Relaxed structures from a DFT study of Cd on Si's site in SiC (P63mc)

They can include metastable forms and reference structures, such as a clean host or a free molecule. Learned potentials proposed many of the starting structures, and made any amorphous part.

A periodic cell (C48CdSi47, charge -2), relaxed in HSE06:
96
Lattice="0 0 10.0772 9.2335 5.3309 0 0 10.6619 0" pbc="T T T"
Si 1.567 2.681 0.002
Si 4.624 2.675 0.006
Si -0.001 5.32 0.005
Si 3.09 5.331 0.006
Si 6.165 5.336 0.006
Si 1.533 7.985 0.006
Si 4.611 8.007 0.006
Si 7.667 8.013 0.002
Si 0 10.629 0.003
Si 3.068 10.666 0.006
Si 6.143 10.663 0.006
Si 7.7 13.317 0.006
C 1.75 2.787 1.801
C 7.485 8.116 1.8
C -0.001 10.419 1.801
C 6.161 5.335 1.889
C 3.102 5.361 1.891
C 1.55 7.954 1.892
C 4.577 8.005 1.892
C 3.069 10.664 1.89
C 6.125 10.692 1.892
C 9.231 10.653 1.889
C 4.656 13.334 1.891
C 7.682 13.289 1.892
Cd 0 1.777 2.522
Si 3.091 1.803 2.502
Si 1.568 4.44 2.501
Si 4.624 4.447 2.51
Si 3.076 7.107 2.514
Si 6.141 7.135 2.501
Si 1.52 9.745 2.501
Si 4.602 9.779 2.511
Si 7.661 9.77 2.501
Si 6.154 12.438 2.514
Si 9.231 12.424 2.511
Si 7.71 15.079 2.501
C 3.076 1.781 4.412
C 1.542 4.439 4.412
C 4.617 4.442 4.411
C -0.001 7.106 4.411
C 3.078 7.108 4.411
C 6.156 7.112 4.411
C 1.533 9.77 4.412
C 4.614 9.774 4.412
C 7.69 9.77 4.411
C 6.155 12.438 4.411
C 7.698 15.102 4.411
C -0.001 1.776 4.674
Si 4.614 2.663 5.03
Si 0 5.322 5.024
Si 3.076 5.33 5.03
Si 6.162 5.335 5.024
Si 1.54 7.997 5.029
Si 4.619 7.995 5.029
Si 3.07 10.665 5.024
Si 6.157 10.661 5.029
Si 7.694 13.329 5.029
Si 0 0.011 5.071
Si 1.529 2.659 5.071
Si 7.704 7.991 5.07
C 0 5.326 6.92
C 3.085 5.337 6.918
C 6.16 5.333 6.92
C 1.541 7.986 6.918
C 4.609 7.999 6.918
C 3.074 10.663 6.921
C 6.149 10.669 6.918
C 4.625 13.329 6.918
C 7.692 13.319 6.918
C 1.567 2.681 6.964
C 7.667 8.013 6.963
C 0 10.628 6.963
Si 1.536 0.89 7.57
Si 0.001 3.549 7.57
Si 3.099 3.565 7.563
Si 1.542 6.212 7.555
Si 4.622 6.224 7.555
Si 7.7 6.222 7.569
Si 0.001 8.861 7.562
Si 3.072 8.885 7.555
Si 6.137 8.897 7.562
Si 7.693 11.544 7.555
Si 4.612 11.555 7.555
Si 6.162 14.217 7.555
C 3.112 3.573 9.428
C 0.002 8.848 9.427
C 6.125 8.905 9.427
C 7.69 11.542 9.45
C 4.612 11.559 9.45
C 6.167 14.217 9.45
C 0.001 3.556 9.457
C 1.545 6.21 9.45
C 4.623 6.229 9.45
C 7.695 6.219 9.456
C 3.069 8.884 9.45
C 1.541 11.549 9.457

A periodic cell (C48CdSi47, charge -1, net moment 1 μB), relaxed in HSE06:
96
Lattice="0 0 10.0772 9.2335 5.3309 0 0 10.6619 0" pbc="T T T"
Si 0.002 5.323 0.003
Si 3.092 5.334 0
Si 6.163 5.331 0.001
Si 3.068 10.665 0.004
Si 7.701 13.317 0
C 1.743 2.797 1.801
C 7.446 8.122 1.781
C 9.205 15.763 1.788
C 0.007 5.325 1.89
C 6.157 5.323 1.889
C 3.106 5.364 1.887
C 1.546 7.971 1.885
C 4.586 8.008 1.886
C 3.067 10.666 1.891
C 6.132 10.668 1.886
C 4.65 13.326 1.885
C 7.68 13.283 1.888
Cd 0.03 1.77 2.539
Si 3.094 1.802 2.507
Si 4.62 4.44 2.516
Si 1.579 4.455 2.509
Si 3.077 7.109 2.518
Si 6.112 7.097 2.526
Si 1.523 9.753 2.506
Si 4.6 9.777 2.519
Si 7.687 9.803 2.53
Si 6.155 12.431 2.519
Si 9.232 12.432 2.516
Si 7.694 15.064 2.507
C 3.075 1.784 4.413
C 1.545 4.445 4.414
C 4.619 4.443 4.412
C -0.001 7.103 4.411
C 3.077 7.11 4.41
C 6.152 7.111 4.42
C 1.53 9.775 4.409
C 4.61 9.776 4.414
C 7.69 9.772 4.422
C 6.154 12.436 4.411
C 7.694 15.099 4.41
C 9.226 7.117 4.676
Si 4.614 2.665 5.033
Si 0.005 5.325 5.033
Si 3.079 5.332 5.034
Si 6.162 5.329 5.031
Si 1.538 7.999 5.029
Si 4.612 7.999 5.036
Si 3.066 10.669 5.029
Si 6.151 10.663 5.036
Si 7.694 13.325 5.031
Si 1.534 2.669 5.076
Si 9.227 5.339 5.07
Si 7.695 7.995 5.084
C 0.002 5.328 6.925
C 3.086 5.337 6.92
C 6.158 5.33 6.922
C 1.543 7.988 6.915
C 4.61 7.999 6.923
C 3.075 10.664 6.922
C 6.15 10.666 6.923
C 4.626 13.328 6.919
C 7.693 13.318 6.917
C 1.564 2.679 6.964
C 7.671 8.01 6.97
C 0.001 10.636 6.958
Si 1.54 0.89 7.569
Si 0.006 3.553 7.567
Si 3.1 3.565 7.558
Si 1.544 6.215 7.553
Si 4.622 6.223 7.554
Si 7.696 6.216 7.561
Si 0.002 8.862 7.551
Si 3.072 8.887 7.553
Si 6.138 8.895 7.559
Si 7.695 11.545 7.554
Si 4.613 11.555 7.554
Si 6.164 14.214 7.553
C 3.115 3.574 9.425
C 1.545 6.21 9.45
C 4.628 6.227 9.449
C 7.698 6.212 9.449
C 0.003 8.845 9.418
C 3.071 8.886 9.449
C 6.129 8.902 9.435
C 7.694 11.541 9.449
C 6.17 14.216 9.449
C 1.538 0.889 9.457
C 0.008 3.554 9.457
C 4.612 11.555 9.451
Si 7.68 8 10.03
Si 1.577 2.683 10.071
Si 4.627 2.672 10.075
Si 1.536 7.987 10.074
Si 4.608 8.001 10.076
Si 0 10.623 10.057
Si 6.148 10.666 10.075

A periodic cell (C48CdSi47, charge +1, net moment 3 μB), relaxed in DD-RSH-CAM:
96
Lattice="0 0 10.0772 9.2335 5.3309 0 0 10.6619 0" pbc="T T T"
Si 6.157 5.331 -0.001
C 1.779 2.804 1.785
C 7.452 8.136 1.785
C 0.001 10.383 1.785
C -0.001 5.333 1.889
C 3.095 5.35 1.885
C 6.155 5.33 1.891
C 1.543 7.969 1.884
C 4.582 8.004 1.885
C 3.08 10.66 1.889
C 6.133 10.68 1.884
C 4.641 13.333 1.885
C 7.684 13.294 1.886
Si 4.615 4.442 2.524
Si 1.556 4.489 2.528
Si 3.076 7.11 2.525
Si 6.104 7.103 2.525
Cd 9.228 7.105 2.514
Si 1.571 9.735 2.527
Si 4.614 9.771 2.521
Si 7.677 9.82 2.527
Si 3.126 12.429 2.528
Si 6.156 12.436 2.525
Si 9.23 12.438 2.521
Si 7.666 15.062 2.526
C 1.541 4.445 4.415
C 4.617 4.443 4.414
C 3.078 7.105 4.412
C 6.151 7.109 4.415
C 1.542 9.766 4.416
C 4.615 9.773 4.413
C 7.689 9.78 4.416
C 3.081 12.439 4.416
C 6.153 12.441 4.412
C 9.232 12.437 4.413
C 7.694 15.099 4.416
C 0 1.777 4.701
Si 4.622 2.668 5.041
Si 0 5.333 5.041
Si 3.083 5.334 5.041
Si 6.154 5.33 5.04
Si 1.541 7.985 5.039
Si 4.609 7.999 5.039
Si 3.08 10.661 5.041
Si 6.147 10.669 5.039
Si 7.693 13.319 5.039
Si 1.576 2.687 5.075
Si 7.658 8.02 5.071
Si 0.003 10.618 5.072
C 3.083 5.337 6.924
C 6.159 5.332 6.925
C 1.543 7.988 6.922
C 4.611 7.995 6.922
C 3.077 10.66 6.925
C 6.15 10.669 6.922
C 9.232 10.662 6.925
C 4.624 13.328 6.923
C 7.691 13.322 6.923
C 1.555 2.674 6.958
C 7.678 8.007 6.955
C 0.001 10.641 6.955
Si 0 3.561 7.556
Si 3.102 3.567 7.554
Si 1.541 6.214 7.557
Si 4.621 6.222 7.557
Si 7.693 6.218 7.556
Si 0.002 8.857 7.552
Si 3.075 8.883 7.557
Si 6.133 8.9 7.552
Si 1.546 11.546 7.556
Si 7.692 11.547 7.557
Si 4.614 11.554 7.557
Si 6.16 14.217 7.558
C 3.106 3.57 9.436
C 0 8.852 9.432
C 6.128 8.9 9.432
C 0.001 3.558 9.45
C 1.542 6.214 9.452
C 4.622 6.224 9.453
C 7.695 6.219 9.45
C 3.073 8.883 9.451
C 1.544 11.549 9.45
C 7.691 11.546 9.452
C 4.614 11.555 9.452
C 6.162 14.217 9.453
Si 1.559 2.676 10.018
Si 7.673 8.01 10.02
Si 0.002 10.636 10.02
Si 3.084 5.337 10.074
Si 1.54 7.988 10.072
Si 4.608 7.998 10.074
Si 3.079 10.659 10.074
Si 6.148 10.667 10.072
Si 9.232 10.664 10.074
Si 4.625 13.329 10.073
Si 7.692 13.318 10.074

A periodic cell (C48CdSi47, net moment 2 μB), relaxed in DD-RSH-CAM:
96
Lattice="0 0 10.0772 9.2335 5.3309 0 0 10.6619 0" pbc="T T T"
Si 0 5.33 0.001
Si 6.16 5.334 0.001
Si 4.613 7.999 0.001
Si 7.697 13.323 0.002
C 1.746 2.785 1.783
C 7.446 8.131 1.793
C 9.226 15.711 1.793
C 0.005 5.329 1.89
C 6.157 5.331 1.891
C 3.101 5.361 1.884
C 1.547 7.972 1.886
C 4.585 8.008 1.888
C 3.078 10.666 1.887
C 6.136 10.681 1.885
C 4.652 13.331 1.884
C 7.688 13.293 1.889
Cd 0.035 1.798 2.526
Si 3.105 1.799 2.5
Si 4.616 4.442 2.517
Si 1.573 4.455 2.499
Si 0.001 7.102 2.52
Si 3.079 7.108 2.523
Si 6.107 7.104 2.529
Si 1.566 9.742 2.529
Si 4.611 9.777 2.518
Si 7.681 9.814 2.528
Si 6.155 12.439 2.523
Si 7.668 15.063 2.53
C 3.072 1.776 4.404
C 1.535 4.435 4.404
C 4.613 4.439 4.412
C 3.073 7.103 4.412
C 6.144 7.108 4.42
C 1.536 9.769 4.419
C 4.614 9.771 4.412
C 7.688 9.772 4.419
C 6.152 12.438 4.412
C 9.231 12.437 4.413
C 7.689 15.096 4.42
C 9.204 7.091 4.683
Si 4.612 2.662 5.033
Si 0.003 5.327 5.033
Si 3.073 5.326 5.032
Si 6.15 5.327 5.037
Si 1.538 7.99 5.038
Si 4.605 7.997 5.038
Si 3.077 10.665 5.034
Si 6.148 10.665 5.037
Si 7.691 13.319 5.039
Si 1.549 2.669 5.063
Si 7.667 8.001 5.078
Si 9.226 15.967 5.08
C 3.079 5.334 6.915
C 6.156 5.332 6.924
C 1.542 7.987 6.924
C 4.609 7.995 6.923
C 3.079 10.66 6.923
C 6.152 10.668 6.923
C 9.232 10.661 6.922
C 4.625 13.327 6.916
C 7.694 13.323 6.924
C 1.551 2.672 6.952
C 7.671 8.011 6.963
C 0.001 10.637 6.964
Si 3.1 3.564 7.55
Si 0.002 3.558 7.561
Si 1.542 6.213 7.556
Si 4.616 6.22 7.555
Si 7.694 6.219 7.559
Si 0.004 8.862 7.559
Si 3.075 8.884 7.557
Si 6.135 8.899 7.557
Si 1.546 11.547 7.562
Si 7.694 11.549 7.557
Si 4.615 11.555 7.556
Si 6.16 14.216 7.556
C 3.113 3.572 9.416
C 0.005 8.857 9.44
C 6.133 8.902 9.438
C 1.549 0.894 9.453
C 0.009 3.56 9.452
C 1.544 6.214 9.452
C 4.625 6.227 9.45
C 7.697 6.222 9.453
C 3.076 8.883 9.452
C 7.694 11.55 9.452
C 4.617 11.557 9.452
C 6.168 14.22 9.451
Si 7.684 8.011 10.031
Si 0.007 10.647 10.031
Si 1.579 2.689 10.054
Si 4.626 2.674 10.073
Si 3.089 5.333 10.073
Si 1.543 7.988 10.076
Si 3.078 10.662 10.076
Si 6.152 10.669 10.075

A periodic cell (C48CdSi47, charge -2), relaxed in DD-RSH-CAM:
96
Lattice="0 0 10.0772 9.2335 5.3309 0 0 10.6619 0" pbc="T T T"
Si 1.572 2.684 0.006
Si 4.626 2.677 0.004
Si 0 5.317 0.007
Si 3.092 5.333 0.004
Si 6.167 5.338 0.007
Si 1.534 7.982 0.004
Si 4.607 8.008 0.004
Si 7.662 8.015 0.005
Si 0.001 10.624 0.005
Si 3.066 10.668 0.007
Si 6.141 10.664 0.004
Si 7.7 13.313 0.004
C 1.762 2.794 1.8
C 7.472 8.123 1.799
C -0.001 10.405 1.799
C 6.165 5.337 1.89
C 3.107 5.362 1.888
C 1.549 7.951 1.889
C 4.574 8.009 1.889
C 9.231 10.649 1.891
C 3.066 10.667 1.89
C 6.121 10.693 1.889
C 4.66 13.337 1.888
C 7.683 13.284 1.889
Cd 0 1.777 2.526
Si 3.095 1.806 2.501
Si 1.573 4.443 2.501
Si 4.628 4.449 2.51
Si 3.076 7.107 2.512
Si 6.136 7.137 2.5
Si 1.52 9.741 2.5
Si 4.599 9.781 2.51
Si 7.656 9.773 2.5
Si 6.154 12.438 2.512
Si 9.231 12.421 2.51
Si 7.71 15.073 2.501
C 3.077 1.783 4.411
C 1.543 4.439 4.412
C 4.62 4.444 4.41
C -0.001 7.101 4.41
C 3.077 7.108 4.409
C 6.155 7.114 4.411
C 1.532 9.769 4.411
C 4.61 9.776 4.41
C 7.687 9.769 4.411
C 6.155 12.438 4.409
C 7.7 15.1 4.411
C -0.001 1.777 4.693
Si 4.616 2.665 5.029
Si -0.001 5.319 5.026
Si 3.078 5.33 5.029
Si 6.166 5.336 5.025
Si 1.538 7.996 5.029
Si 4.616 7.997 5.028
Si 3.067 10.667 5.026
Si 6.155 10.661 5.029
Si 7.695 13.327 5.029
Si 0 0.01 5.076
Si 1.53 2.66 5.076
Si 7.703 7.99 5.076
C 0 5.325 6.921
C 3.086 5.336 6.916
C 6.16 5.333 6.921
C 1.54 7.986 6.916
C 4.607 8 6.916
C 3.073 10.664 6.921
C 6.147 10.667 6.916
C 4.626 13.331 6.916
C 7.694 13.317 6.917
C 1.566 2.681 6.968
C 7.667 8.011 6.968
C 0 10.631 6.967
Si 1.536 0.89 7.574
Si 0.001 3.55 7.575
Si 3.1 3.566 7.561
Si 1.542 6.212 7.553
Si 4.622 6.226 7.553
Si 7.699 6.221 7.574
Si 0.001 8.861 7.561
Si 3.07 8.886 7.553
Si 6.136 8.897 7.561
Si 7.692 11.542 7.553
Si 4.612 11.557 7.553
Si 6.165 14.217 7.553
C 3.115 3.575 9.425
C 1.544 6.207 9.448
C 4.626 6.23 9.448
C 0.002 8.844 9.425
C 3.066 8.887 9.448
C 6.121 8.906 9.425
C 7.691 11.538 9.448
C 4.609 11.561 9.448
C 6.17 14.218 9.448
C 1.537 0.891 9.46
C 0.001 3.55 9.461
C 7.699 6.221 9.46

A periodic cell (C48CdSi47, charge -1, net moment 1 μB), relaxed in DD-RSH-CAM:
96
Lattice="0 0 10.0772 9.2335 5.3309 0 0 10.6619 0" pbc="T T T"
Si 0.003 5.324 0.002
Si 3.092 5.334 0.001
Si 6.163 5.331 0.001
Si 3.068 10.665 0.003
Si 7.702 13.316 0.001
C 1.751 2.802 1.797
C 7.431 8.133 1.775
C 9.206 15.751 1.784
C 0.007 5.325 1.89
C 6.158 5.323 1.89
C 3.107 5.364 1.888
C 1.548 7.968 1.886
C 4.585 8.009 1.887
C 3.066 10.666 1.891
C 6.13 10.669 1.886
C 4.651 13.325 1.886
C 7.68 13.282 1.889
Cd 0.029 1.769 2.538
Si 3.095 1.803 2.506
Si 4.619 4.44 2.516
Si 1.58 4.455 2.508
Si 3.078 7.108 2.518
Si 6.109 7.096 2.526
Si 1.523 9.75 2.505
Si 4.599 9.777 2.519
Si 7.685 9.807 2.531
Si 6.155 12.432 2.519
Si 9.232 12.433 2.515
Si 7.694 15.063 2.506
C 3.074 1.784 4.413
C 1.544 4.444 4.414
C 4.618 4.443 4.412
C -0.001 7.104 4.411
C 3.077 7.11 4.41
C 6.153 7.111 4.42
C 1.53 9.775 4.408
C 4.61 9.776 4.415
C 7.69 9.772 4.422
C 6.154 12.436 4.411
C 7.695 15.099 4.41
C 9.225 7.117 4.686
Si 4.614 2.665 5.032
Si 0.006 5.325 5.033
Si 3.079 5.332 5.033
Si 6.162 5.329 5.031
Si 1.538 7.999 5.028
Si 4.612 7.999 5.036
Si 3.066 10.669 5.028
Si 6.151 10.663 5.036
Si 7.694 13.325 5.03
Si 1.534 2.669 5.077
Si 9.228 5.338 5.071
Si 7.695 7.996 5.086
C 0.002 5.328 6.924
C 3.086 5.337 6.919
C 6.158 5.33 6.922
C 1.543 7.988 6.915
C 4.61 7.999 6.923
C 3.075 10.664 6.922
C 6.15 10.666 6.923
C 4.627 13.328 6.919
C 7.693 13.317 6.916
C 1.566 2.679 6.965
C 7.669 8.011 6.972
C 0.001 10.634 6.96
Si 1.54 0.89 7.569
Si 0.006 3.553 7.567
Si 3.101 3.565 7.559
Si 1.545 6.215 7.553
Si 4.622 6.223 7.554
Si 7.697 6.216 7.562
Si 0.002 8.86 7.552
Si 3.072 8.887 7.553
Si 6.137 8.896 7.559
Si 7.696 11.545 7.554
Si 4.613 11.555 7.554
Si 6.164 14.214 7.553
C 3.116 3.574 9.425
C 1.546 6.21 9.45
C 4.628 6.227 9.449
C 7.698 6.212 9.45
C 0.004 8.845 9.417
C 3.071 8.886 9.449
C 6.127 8.903 9.435
C 7.694 11.541 9.45
C 6.17 14.216 9.449
C 1.538 0.889 9.457
C 0.009 3.554 9.458
C 4.612 11.555 9.451
Si 7.679 8.001 10.026
Si 1.579 2.683 10.07
Si 4.627 2.672 10.075
Si 1.536 7.987 10.074
Si 4.607 8.002 10.076
Si 0.001 10.622 10.056
Si 6.147 10.667 10.075
